Relaxed structures from a DFT study of SiMe3(NMe2) adsorbed on hydroxylated wurtzite ZnO(10-10), with 3.0 terminal OH, 3.0 bridging OH and 3.0 H2O per nm²

They can include metastable forms and reference structures, such as a clean host or a free molecule. Learned potentials proposed many of the starting structures, and made any amorphous part.

A slab (C5H47NO80SiZn64), relaxed in r2SCAN+rVV10 with the first 88 atoms held:
198
Lattice="12.9027 0 0 0 10.3924 0 0 0 35" pbc="T T F"
H 1.854 4.167 5.003
H 8.318 4.17 5.008
H 1.847 9.373 5
H 8.319 9.37 5.009
H 6.069 4.037 5.57
H 12.515 4.037 5.569
H 6.075 9.238 5.571
H 12.517 9.236 5.568
O 1.286 4.003 5.761
O 5.088 4.026 5.765
O 7.744 4.007 5.762
O 11.533 4.026 5.764
O 1.282 9.206 5.76
O 5.092 9.226 5.764
O 7.747 9.205 5.763
O 11.533 9.224 5.76
H 4.942 3.122 6.176
H 11.389 3.121 6.174
H 4.946 8.321 6.171
H 11.388 8.32 6.169
H 1.544 2.453 6.562
H 7.999 2.456 6.565
H 1.546 7.647 6.561
H 8.002 7.651 6.565
O 4.84 1.925 7.349
O 11.291 1.925 7.347
Zn 1.596 5.087 7.326
Zn 8.048 5.091 7.327
O 4.841 7.121 7.347
O 11.292 7.121 7.347
Zn 1.595 10.286 7.326
Zn 8.048 10.287 7.33
Zn 4.858 0.016 7.388
Zn 11.307 0.016 7.384
O 1.598 1.899 7.387
O 8.049 1.902 7.389
Zn 4.857 5.213 7.388
Zn 11.308 5.212 7.388
O 1.599 7.095 7.386
O 8.051 7.097 7.39
Zn 3.285 2.573 8.286
Zn 6.37 2.577 8.334
Zn 9.738 2.574 8.288
Zn 12.822 2.575 8.333
O 3.223 4.545 8.29
O 9.675 4.546 8.292
Zn 3.287 7.769 8.285
Zn 6.372 7.772 8.333
Zn 9.739 7.77 8.288
Zn 12.823 7.772 8.332
O 3.223 9.742 8.289
O 9.676 9.742 8.292
O 0.008 4.541 8.365
O 6.46 4.542 8.366
O 0.007 9.737 8.365
O 6.46 9.737 8.367
O 3.217 1.942 10.145
O 9.669 1.943 10.146
O 3.217 7.139 10.144
O 9.669 7.139 10.147
O 0 1.941 10.18
O 6.451 1.942 10.181
Zn 0.002 5.164 10.217
Zn 3.221 5.161 10.169
Zn 6.453 5.164 10.218
Zn 9.673 5.161 10.171
O 0 7.138 10.18
O 6.451 7.138 10.181
Zn 0.001 10.359 10.217
Zn 3.221 10.357 10.169
Zn 6.452 10.36 10.218
Zn 9.673 10.357 10.171
Zn 1.617 2.58 11.08
Zn 4.825 2.575 11.082
Zn 8.068 2.58 11.08
Zn 11.278 2.576 11.082
O 1.624 4.546 11.136
O 4.824 4.545 11.131
O 8.075 4.546 11.136
O 11.277 4.545 11.132
Zn 1.617 7.777 11.079
Zn 4.826 7.771 11.081
Zn 8.068 7.777 11.08
Zn 11.279 7.772 11.082
O 1.623 9.742 11.136
O 4.824 9.74 11.131
O 8.075 9.743 11.136
O 11.276 9.74 11.132
O 1.596 1.963 12.952
O 4.842 1.959 12.956
O 8.05 1.962 12.952
O 11.295 1.959 12.956
Zn 1.607 5.189 12.991
Zn 4.84 5.182 12.983
Zn 8.061 5.191 12.988
Zn 11.295 5.185 12.984
O 1.595 7.158 12.951
O 4.843 7.155 12.953
O 8.051 7.16 12.952
O 11.297 7.158 12.959
Zn 1.606 10.386 12.989
Zn 4.839 10.379 12.983
Zn 8.059 10.386 12.989
Zn 11.295 10.378 12.985
Zn 3.216 2.582 13.876
Zn 6.448 2.579 13.913
Zn 9.669 2.584 13.873
Zn 12.9 2.582 13.916
O 0 4.56 13.932
O 3.222 4.554 13.901
O 6.455 4.556 13.922
O 9.674 4.556 13.902
Zn 0 7.775 13.924
Zn 3.216 7.779 13.871
Zn 6.447 7.777 13.91
Zn 9.67 7.78 13.875
O 0.003 9.753 13.933
O 3.22 9.752 13.903
O 6.452 9.754 13.927
O 9.673 9.753 13.903
O 3.209 1.949 15.722
O 9.662 1.961 15.723
Zn 3.301 5.195 15.748
Zn 9.754 5.192 15.746
O 3.215 7.161 15.714
O 9.662 7.157 15.725
Zn 9.752 10.389 15.748
O 6.446 1.959 15.79
O 12.895 1.961 15.792
Zn 6.383 5.188 15.778
Zn 12.838 5.191 15.795
O 6.446 7.16 15.786
O 12.898 7.166 15.805
Zn 3.297 10.377 15.752
Zn 6.377 10.38 15.787
Zn 12.835 10.38 15.793
Zn 1.621 2.519 16.748
Zn 4.812 2.628 16.691
Zn 11.267 2.637 16.694
O 1.62 4.514 16.679
O 4.837 4.534 16.723
O 8.07 4.515 16.687
O 11.282 4.546 16.739
Zn 8.069 7.706 16.749
Zn 4.816 7.824 16.702
Zn 11.264 7.831 16.706
O 1.619 9.703 16.707
O 4.83 9.735 16.743
O 8.069 9.713 16.69
O 11.28 9.741 16.739
Zn 8.07 2.507 16.753
Zn 1.627 7.69 16.78
H 1.692 5.092 17.498
H 8.113 5.067 17.511
H 1.667 10.262 17.526
H 8.119 10.265 17.514
H 4.722 0.542 17.918
H 11.18 0.554 17.924
H 4.769 5.74 17.912
H 11.161 5.742 17.918
O 4.578 1.449 18.324
O 8.378 1.433 18.326
O 1.916 1.451 18.327
O 11.028 1.46 18.327
O 1.993 6.547 18.273
O 4.587 6.636 18.318
O 8.356 6.628 18.324
O 10.997 6.644 18.326
H 3.574 6.612 18.435
H 3.597 1.468 18.515
H 10.044 1.471 18.513
H 10.009 6.652 18.5
H 12.873 9.035 18.951
H 1.318 1.619 19.06
H 7.798 1.597 19.074
H 7.769 6.792 19.067
H 1.582 6.718 19.154
H 3.093 8.936 19.474
C 12.728 9.302 20.002
H 12.673 0 20.055
H 11.749 8.92 20.297
H 2.833 0.001 20.427
C 2.857 9.302 20.477
H 0.052 5.181 20.746
H 12.048 6.686 20.752
N 1.231 6.909 20.926
H 2.428 5.187 21.004
Si 1.209 8.659 21.074
H 3.682 9.024 21.136
C 12.901 6.178 21.198
H 3.313 6.702 21.164
C 2.391 6.191 21.441
H 12.721 6.046 22.275
H 2.365 6.078 22.535
C 0.928 9.189 22.848
H 0.932 10.278 22.938
H 12.869 8.833 23.224
H 1.708 8.803 23.509

A slab (C5H47NO80SiZn64), relaxed in r2SCAN+rVV10 with the first 88 atoms held:
198
Lattice="12.9027 0 0 0 10.3924 0 0 0 35" pbc="T T F"
H 1.854 4.167 5.003
H 8.318 4.17 5.008
H 1.847 9.373 5
H 8.319 9.37 5.009
H 6.069 4.037 5.57
H 12.515 4.037 5.569
H 6.075 9.238 5.571
H 12.517 9.236 5.568
O 1.286 4.003 5.761
O 5.088 4.026 5.765
O 7.744 4.007 5.762
O 11.533 4.026 5.764
O 1.282 9.206 5.76
O 5.092 9.226 5.764
O 7.747 9.205 5.763
O 11.533 9.224 5.76
H 4.942 3.122 6.176
H 11.389 3.121 6.174
H 4.946 8.321 6.171
H 11.388 8.32 6.169
H 1.544 2.453 6.562
H 7.999 2.456 6.565
H 1.546 7.647 6.561
H 8.002 7.651 6.565
O 4.84 1.925 7.349
O 11.291 1.925 7.347
Zn 1.596 5.087 7.326
Zn 8.048 5.091 7.327
O 4.841 7.121 7.347
O 11.292 7.121 7.347
Zn 1.595 10.286 7.326
Zn 8.048 10.287 7.33
Zn 4.858 0.016 7.388
Zn 11.307 0.016 7.384
O 1.598 1.899 7.387
O 8.049 1.902 7.389
Zn 4.857 5.213 7.388
Zn 11.308 5.212 7.388
O 1.599 7.095 7.386
O 8.051 7.097 7.39
Zn 3.285 2.573 8.286
Zn 6.37 2.577 8.334
Zn 9.738 2.574 8.288
Zn 12.822 2.575 8.333
O 3.223 4.545 8.29
O 9.675 4.546 8.292
Zn 3.287 7.769 8.285
Zn 6.372 7.772 8.333
Zn 9.739 7.77 8.288
Zn 12.823 7.772 8.332
O 3.223 9.742 8.289
O 9.676 9.742 8.292
O 0.008 4.541 8.365
O 6.46 4.542 8.366
O 0.007 9.737 8.365
O 6.46 9.737 8.367
O 3.217 1.942 10.145
O 9.669 1.943 10.146
O 3.217 7.139 10.144
O 9.669 7.139 10.147
O 0 1.941 10.18
O 6.451 1.942 10.181
Zn 0.002 5.164 10.217
Zn 3.221 5.161 10.169
Zn 6.453 5.164 10.218
Zn 9.673 5.161 10.171
O 0 7.138 10.18
O 6.451 7.138 10.181
Zn 0.001 10.359 10.217
Zn 3.221 10.357 10.169
Zn 6.452 10.36 10.218
Zn 9.673 10.357 10.171
Zn 1.617 2.58 11.08
Zn 4.825 2.575 11.082
Zn 8.068 2.58 11.08
Zn 11.278 2.576 11.082
O 1.624 4.546 11.136
O 4.824 4.545 11.131
O 8.075 4.546 11.136
O 11.277 4.545 11.132
Zn 1.617 7.777 11.079
Zn 4.826 7.771 11.081
Zn 8.068 7.777 11.08
Zn 11.279 7.772 11.082
O 1.623 9.742 11.136
O 4.824 9.74 11.131
O 8.075 9.743 11.136
O 11.276 9.74 11.132
O 1.596 7.158 12.95
O 1.596 1.963 12.952
O 4.842 1.96 12.957
O 8.051 1.962 12.952
O 11.295 1.959 12.957
Zn 1.607 5.19 12.99
Zn 4.837 5.182 12.985
Zn 8.059 5.191 12.988
Zn 11.295 5.184 12.985
O 4.842 7.154 12.952
O 8.05 7.159 12.952
O 11.296 7.156 12.957
Zn 1.606 10.387 12.989
Zn 4.84 10.38 12.983
Zn 8.06 10.386 12.989
Zn 11.294 10.379 12.985
Zn 3.216 2.583 13.876
Zn 6.449 2.58 13.913
Zn 9.67 2.582 13.876
Zn 12.9 2.581 13.918
O 0.002 4.559 13.934
O 3.219 4.555 13.906
O 6.453 4.557 13.923
O 9.673 4.554 13.9
Zn 0 7.776 13.92
Zn 3.217 7.781 13.869
Zn 6.446 7.776 13.911
Zn 9.669 7.779 13.873
O 0.002 9.754 13.931
O 3.221 9.754 13.901
O 6.453 9.754 13.927
O 9.674 9.752 13.904
O 3.207 1.955 15.723
O 9.666 1.957 15.725
Zn 9.75 5.189 15.744
O 3.213 7.161 15.711
O 9.66 7.154 15.722
Zn 3.301 10.382 15.749
Zn 9.754 10.385 15.749
O 6.448 1.96 15.79
O 12.899 1.963 15.795
Zn 3.295 5.198 15.753
Zn 6.38 5.189 15.78
Zn 12.837 5.191 15.795
O 6.444 7.161 15.787
O 12.9 7.164 15.798
Zn 6.38 10.38 15.786
Zn 12.836 10.381 15.791
Zn 4.814 2.631 16.689
Zn 11.269 2.631 16.701
O 1.618 4.524 16.703
O 4.833 4.537 16.723
O 8.068 4.512 16.686
O 11.28 4.54 16.734
Zn 8.067 7.704 16.749
Zn 4.812 7.826 16.702
Zn 11.266 7.825 16.698
O 1.621 9.711 16.696
O 4.832 9.737 16.739
O 8.071 9.711 16.691
O 11.283 9.735 16.74
Zn 1.623 2.519 16.756
Zn 8.073 2.505 16.756
Zn 1.628 7.696 16.775
H 1.669 5.082 17.529
H 8.112 5.066 17.509
H 1.667 10.263 17.518
H 8.121 10.264 17.515
H 4.725 0.547 17.921
H 11.186 0.538 17.911
H 4.739 5.739 17.909
H 11.156 5.726 17.899
O 8.383 1.427 18.326
O 11.042 1.441 18.327
O 1.914 1.455 18.339
O 4.584 1.457 18.32
O 1.964 6.612 18.316
O 4.568 6.638 18.314
O 8.355 6.621 18.32
O 10.995 6.628 18.312
H 3.605 1.475 18.52
H 10.06 1.455 18.519
H 3.558 6.636 18.45
H 10.008 6.639 18.491
H 7.805 1.591 19.075
H 1.329 1.654 19.076
H 7.774 6.783 19.067
H 1.526 6.942 19.136
H 3.4 8.922 19.279
H 12.291 8.635 19.374
H 0.818 9.662 19.564
C 0.14 8.986 20.088
C 3.404 9.288 20.309
H 3.038 10.316 20.298
H 12.114 6.575 20.585
N 0.877 7.851 20.637
H 4.446 9.317 20.637
H 3.318 5.968 20.834
H 12.515 9.565 20.862
C 12.874 6.911 21.295
Si 2.402 8.194 21.44
H 0.523 6.038 21.644
C 3.263 6.567 21.746
H 4.287 6.75 22.08
H 12.358 7.36 22.158
H 2.771 5.974 22.519
H 1.595 10.019 22.93
C 2.126 9.074 23.071
H 3.077 9.303 23.559
H 1.541 8.464 23.764

A slab (C5H47NO80SiZn64), relaxed in r2SCAN+rVV10 with the first 88 atoms held:
198
Lattice="12.9027 0 0 0 10.3924 0 0 0 35" pbc="T T F"
H 1.854 4.167 5.003
H 8.318 4.17 5.008
H 1.847 9.373 5
H 8.319 9.37 5.009
H 6.069 4.037 5.57
H 12.515 4.037 5.569
H 6.075 9.238 5.571
H 12.517 9.236 5.568
O 1.286 4.003 5.761
O 5.088 4.026 5.765
O 7.744 4.007 5.762
O 11.533 4.026 5.764
O 1.282 9.206 5.76
O 5.092 9.226 5.764
O 7.747 9.205 5.763
O 11.533 9.224 5.76
H 4.942 3.122 6.176
H 11.389 3.121 6.174
H 4.946 8.321 6.171
H 11.388 8.32 6.169
H 1.544 2.453 6.562
H 7.999 2.456 6.565
H 1.546 7.647 6.561
H 8.002 7.651 6.565
O 4.84 1.925 7.349
O 11.291 1.925 7.347
Zn 1.596 5.087 7.326
Zn 8.048 5.091 7.327
O 4.841 7.121 7.347
O 11.292 7.121 7.347
Zn 1.595 10.286 7.326
Zn 8.048 10.287 7.33
Zn 4.858 0.016 7.388
Zn 11.307 0.016 7.384
O 1.598 1.899 7.387
O 8.049 1.902 7.389
Zn 4.857 5.213 7.388
Zn 11.308 5.212 7.388
O 1.599 7.095 7.386
O 8.051 7.097 7.39
Zn 3.285 2.573 8.286
Zn 6.37 2.577 8.334
Zn 9.738 2.574 8.288
Zn 12.822 2.575 8.333
O 3.223 4.545 8.29
O 9.675 4.546 8.292
Zn 3.287 7.769 8.285
Zn 6.372 7.772 8.333
Zn 9.739 7.77 8.288
Zn 12.823 7.772 8.332
O 3.223 9.742 8.289
O 9.676 9.742 8.292
O 0.008 4.541 8.365
O 6.46 4.542 8.366
O 0.007 9.737 8.365
O 6.46 9.737 8.367
O 3.217 1.942 10.145
O 9.669 1.943 10.146
O 3.217 7.139 10.144
O 9.669 7.139 10.147
O 0 1.941 10.18
O 6.451 1.942 10.181
Zn 0.002 5.164 10.217
Zn 3.221 5.161 10.169
Zn 6.453 5.164 10.218
Zn 9.673 5.161 10.171
O 0 7.138 10.18
O 6.451 7.138 10.181
Zn 0.001 10.359 10.217
Zn 3.221 10.357 10.169
Zn 6.452 10.36 10.218
Zn 9.673 10.357 10.171
Zn 1.617 2.58 11.08
Zn 4.825 2.575 11.082
Zn 8.068 2.58 11.08
Zn 11.278 2.576 11.082
O 1.624 4.546 11.136
O 4.824 4.545 11.131
O 8.075 4.546 11.136
O 11.277 4.545 11.132
Zn 1.617 7.777 11.079
Zn 4.826 7.771 11.081
Zn 8.068 7.777 11.08
Zn 11.279 7.772 11.082
O 1.623 9.742 11.136
O 4.824 9.74 11.131
O 8.075 9.743 11.136
O 11.276 9.74 11.132
O 1.595 1.964 12.954
O 4.841 1.96 12.957
O 8.05 1.963 12.954
O 11.295 1.959 12.957
Zn 1.607 5.189 12.99
Zn 4.84 5.183 12.983
Zn 8.059 5.191 12.988
Zn 11.294 5.184 12.984
O 1.595 7.158 12.951
O 4.842 7.155 12.953
O 8.05 7.16 12.952
O 11.296 7.157 12.958
Zn 1.605 10.387 12.989
Zn 4.839 10.381 12.983
Zn 8.059 10.387 12.989
Zn 11.294 10.379 12.984
Zn 3.215 2.583 13.879
Zn 6.448 2.58 13.914
Zn 9.67 2.582 13.877
Zn 12.9 2.581 13.921
O 0.001 4.558 13.93
O 3.223 4.554 13.9
O 6.454 4.557 13.924
O 9.673 4.555 13.9
Zn -0.001 7.775 13.921
Zn 3.216 7.781 13.87
Zn 6.447 7.778 13.909
Zn 9.67 7.78 13.874
O 0.001 9.754 13.932
O 3.22 9.754 13.901
O 6.452 9.755 13.926
O 9.673 9.753 13.903
O 3.208 1.954 15.726
O 9.665 1.961 15.728
Zn 3.304 5.198 15.745
Zn 9.75 5.19 15.743
O 3.214 7.162 15.714
O 9.66 7.156 15.722
Zn 3.295 10.381 15.749
Zn 9.752 10.388 15.747
O 6.444 1.964 15.793
O 12.896 1.964 15.8
Zn 6.38 5.188 15.781
Zn 12.839 5.187 15.791
O 6.444 7.161 15.785
O 12.896 7.161 15.8
Zn 6.378 10.385 15.784
Zn 12.835 10.384 15.79
Zn 4.811 2.632 16.698
Zn 11.268 2.634 16.712
O 1.623 4.513 16.68
O 4.834 4.539 16.731
O 8.069 4.514 16.687
O 11.28 4.544 16.733
Zn 8.067 7.706 16.747
Zn 4.815 7.83 16.697
Zn 11.265 7.827 16.702
O 1.616 9.705 16.697
O 4.831 9.742 16.737
O 8.069 9.713 16.689
O 11.281 9.736 16.737
Zn 1.623 2.517 16.764
Zn 8.071 2.507 16.755
Zn 1.621 7.7 16.774
H 1.707 5.112 17.485
H 8.112 5.068 17.511
H 1.664 10.266 17.518
H 8.117 10.266 17.513
H 4.722 0.542 17.908
H 11.171 0.528 17.901
H 11.151 5.736 17.905
H 4.767 5.754 17.917
O 1.912 1.417 18.326
O 4.578 1.445 18.326
O 8.374 1.429 18.327
O 11.03 1.43 18.325
O 2 6.56 18.262
O 8.353 6.626 18.322
O 10.993 6.637 18.319
O 4.592 6.652 18.322
H 3.581 6.637 18.442
H 10.048 1.447 18.517
H 3.598 1.459 18.519
H 10.005 6.651 18.494
H 12.885 4.266 18.941
H 1.319 1.597 19.06
H 7.79 1.59 19.073
H 1.542 6.618 19.135
H 7.767 6.794 19.065
H 3.055 4.38 19.584
C 12.686 4.051 19.995
H 12.611 2.965 20.107
H 11.697 4.454 20.222
H 2.764 2.977 20.61
C 2.785 4.07 20.597
H 11.959 6.698 20.743
H 12.855 8.21 20.72
N 1.145 6.49 20.903
H 2.328 8.223 20.981
Si 1.118 4.743 21.101
H 3.227 6.714 21.126
C 12.812 7.216 21.179
H 3.587 4.383 21.269
C 2.304 7.217 21.413
H 12.64 7.354 22.257
H 2.287 7.325 22.508
C 0.759 4.281 22.881
H 0.758 3.196 23.013
H 12.684 4.651 23.2
H 1.509 4.694 23.56

A slab (C5H47NO80SiZn64), relaxed in r2SCAN+rVV10 with the first 88 atoms held:
198
Lattice="12.9027 0 0 0 10.3924 0 0 0 35" pbc="T T F"
H 1.854 4.167 5.003
H 8.318 4.17 5.008
H 1.847 9.373 5
H 8.319 9.37 5.009
H 6.069 4.037 5.57
H 12.515 4.037 5.569
H 6.075 9.238 5.571
H 12.517 9.236 5.568
O 1.286 4.003 5.761
O 5.088 4.026 5.765
O 7.744 4.007 5.762
O 11.533 4.026 5.764
O 1.282 9.206 5.76
O 5.092 9.226 5.764
O 7.747 9.205 5.763
O 11.533 9.224 5.76
H 4.942 3.122 6.176
H 11.389 3.121 6.174
H 4.946 8.321 6.171
H 11.388 8.32 6.169
H 1.544 2.453 6.562
H 7.999 2.456 6.565
H 1.546 7.647 6.561
H 8.002 7.651 6.565
O 4.84 1.925 7.349
O 11.291 1.925 7.347
Zn 1.596 5.087 7.326
Zn 8.048 5.091 7.327
O 4.841 7.121 7.347
O 11.292 7.121 7.347
Zn 1.595 10.286 7.326
Zn 8.048 10.287 7.33
Zn 4.858 0.016 7.388
Zn 11.307 0.016 7.384
O 1.598 1.899 7.387
O 8.049 1.902 7.389
Zn 4.857 5.213 7.388
Zn 11.308 5.212 7.388
O 1.599 7.095 7.386
O 8.051 7.097 7.39
Zn 3.285 2.573 8.286
Zn 6.37 2.577 8.334
Zn 9.738 2.574 8.288
Zn 12.822 2.575 8.333
O 3.223 4.545 8.29
O 9.675 4.546 8.292
Zn 3.287 7.769 8.285
Zn 6.372 7.772 8.333
Zn 9.739 7.77 8.288
Zn 12.823 7.772 8.332
O 3.223 9.742 8.289
O 9.676 9.742 8.292
O 0.008 4.541 8.365
O 6.46 4.542 8.366
O 0.007 9.737 8.365
O 6.46 9.737 8.367
O 3.217 1.942 10.145
O 9.669 1.943 10.146
O 3.217 7.139 10.144
O 9.669 7.139 10.147
O 0 1.941 10.18
O 6.451 1.942 10.181
Zn 0.002 5.164 10.217
Zn 3.221 5.161 10.169
Zn 6.453 5.164 10.218
Zn 9.673 5.161 10.171
O 0 7.138 10.18
O 6.451 7.138 10.181
Zn 0.001 10.359 10.217
Zn 3.221 10.357 10.169
Zn 6.452 10.36 10.218
Zn 9.673 10.357 10.171
Zn 1.617 2.58 11.08
Zn 4.825 2.575 11.082
Zn 8.068 2.58 11.08
Zn 11.278 2.576 11.082
O 1.624 4.546 11.136
O 4.824 4.545 11.131
O 8.075 4.546 11.136
O 11.277 4.545 11.132
Zn 1.617 7.777 11.079
Zn 4.826 7.771 11.081
Zn 8.068 7.777 11.08
Zn 11.279 7.772 11.082
O 1.623 9.742 11.136
O 4.824 9.74 11.131
O 8.075 9.743 11.136
O 11.276 9.74 11.132
O 1.594 1.962 12.95
O 4.843 1.959 12.956
O 8.05 1.961 12.952
O 11.292 1.96 12.956
Zn 1.605 5.192 12.987
Zn 4.843 5.184 12.983
Zn 8.061 5.191 12.988
Zn 11.29 5.184 12.985
O 1.598 7.16 12.952
O 4.844 7.156 12.958
O 8.048 7.16 12.954
O 11.294 7.156 12.957
Zn 1.607 10.386 12.989
Zn 4.841 10.379 12.984
Zn 8.059 10.385 12.99
Zn 11.292 10.38 12.984
Zn 3.215 2.583 13.868
Zn 6.451 2.579 13.914
Zn 9.667 2.583 13.879
Zn 12.898 2.581 13.915
O 0.001 4.558 13.926
O 3.22 4.556 13.896
O 6.455 4.558 13.926
O 9.672 4.556 13.905
Zn 3.217 7.78 13.876
Zn 6.449 7.776 13.921
Zn 9.668 7.779 13.878
Zn 12.9 7.777 13.916
O 0.002 9.754 13.928
O 3.221 9.752 13.903
O 6.452 9.753 13.929
O 9.673 9.752 13.903
O 3.203 1.955 15.714
O 9.659 1.96 15.726
Zn 3.293 5.195 15.738
O 3.208 7.16 15.726
O 9.661 7.155 15.725
Zn 3.299 10.384 15.749
Zn 9.753 10.388 15.749
O 6.449 1.96 15.791
O 12.894 1.964 15.79
Zn 6.392 5.191 15.784
Zn 9.75 5.191 15.753
Zn 12.833 5.189 15.784
O 6.448 7.163 15.801
O 12.9 7.162 15.793
Zn 6.383 10.379 15.789
Zn 12.833 10.384 15.787
Zn 4.81 2.636 16.674
Zn 11.265 2.632 16.7
O 1.619 4.514 16.684
O 4.831 4.542 16.714
O 8.069 4.51 16.696
O 11.285 4.541 16.733
Zn 4.814 7.821 16.71
Zn 11.266 7.828 16.7
O 1.618 9.714 16.697
O 4.829 9.732 16.737
O 8.073 9.71 16.689
O 11.284 9.737 16.735
Zn 1.619 2.508 16.755
Zn 8.07 2.503 16.768
Zn 1.62 7.708 16.765
Zn 8.075 7.706 16.773
H 1.665 5.068 17.509
H 8.122 5.065 17.521
H 1.667 10.272 17.518
H 8.124 10.26 17.517
H 11.184 0.543 17.913
H 4.714 0.555 17.901
H 4.721 5.696 17.871
H 11.196 5.74 17.913
O 1.913 1.444 18.332
O 8.386 1.419 18.329
O 11.037 1.446 18.324
O 4.584 1.467 18.297
O 1.918 6.607 18.32
O 4.567 6.593 18.305
O 8.402 6.609 18.323
O 11.047 6.643 18.323
H 3.617 1.477 18.543
H 10.053 1.456 18.514
H 3.583 6.6 18.493
H 10.062 6.65 18.509
H 6.206 9.496 18.88
H 1.313 1.607 19.065
H 7.826 1.579 19.095
H 1.357 6.777 19.082
H 7.854 6.813 19.085
H 3.882 8.641 19.512
H 2.407 9.596 19.696
H 6.132 8.04 19.876
C 6.461 9.083 19.86
H 7.55 9.109 19.968
C 3.238 9.13 20.242
H 6.069 1.951 20.378
H 2.809 8.348 20.891
N 3.972 10.134 20.978
Si 5.677 10.063 21.248
H 2.338 1.024 21.29
C 6.368 1.411 21.28
H 7.461 1.385 21.345
C 3.124 0.512 21.861
H 6.019 1.986 22.14
H 3.7 1.277 22.384
H 2.624 10.281 22.619
H 5.762 8.199 22.895
C 6.111 9.234 22.874
H 7.191 9.224 23.043
H 5.653 9.754 23.72

The free adsorbate (C5H15NSi), relaxed in r2SCAN+rVV10:
22
C5H15NSi
Si 0.008 0.636 -0.109
C 1.649 1.29 -0.718
H 1.901 0.883 -1.699
H 1.601 2.378 -0.81
H 2.471 1.062 -0.036
C -1.376 1.278 -1.188
H -1.325 2.368 -1.247
H -2.365 1.026 -0.799
H -1.303 0.884 -2.203
C -0.27 1.232 1.648
H -1.223 0.869 2.041
H -0.285 2.323 1.711
H 0.518 0.875 2.316
C 1.193 -1.839 0.237
N 0.036 -1.096 -0.223
C -1.189 -1.847 -0.03
H 2.111 -1.285 0.041
H 1.264 -2.796 -0.292
H 1.154 -2.065 1.315
H -2.046 -1.293 -0.412
H -1.381 -2.084 1.029
H -1.142 -2.799 -0.573
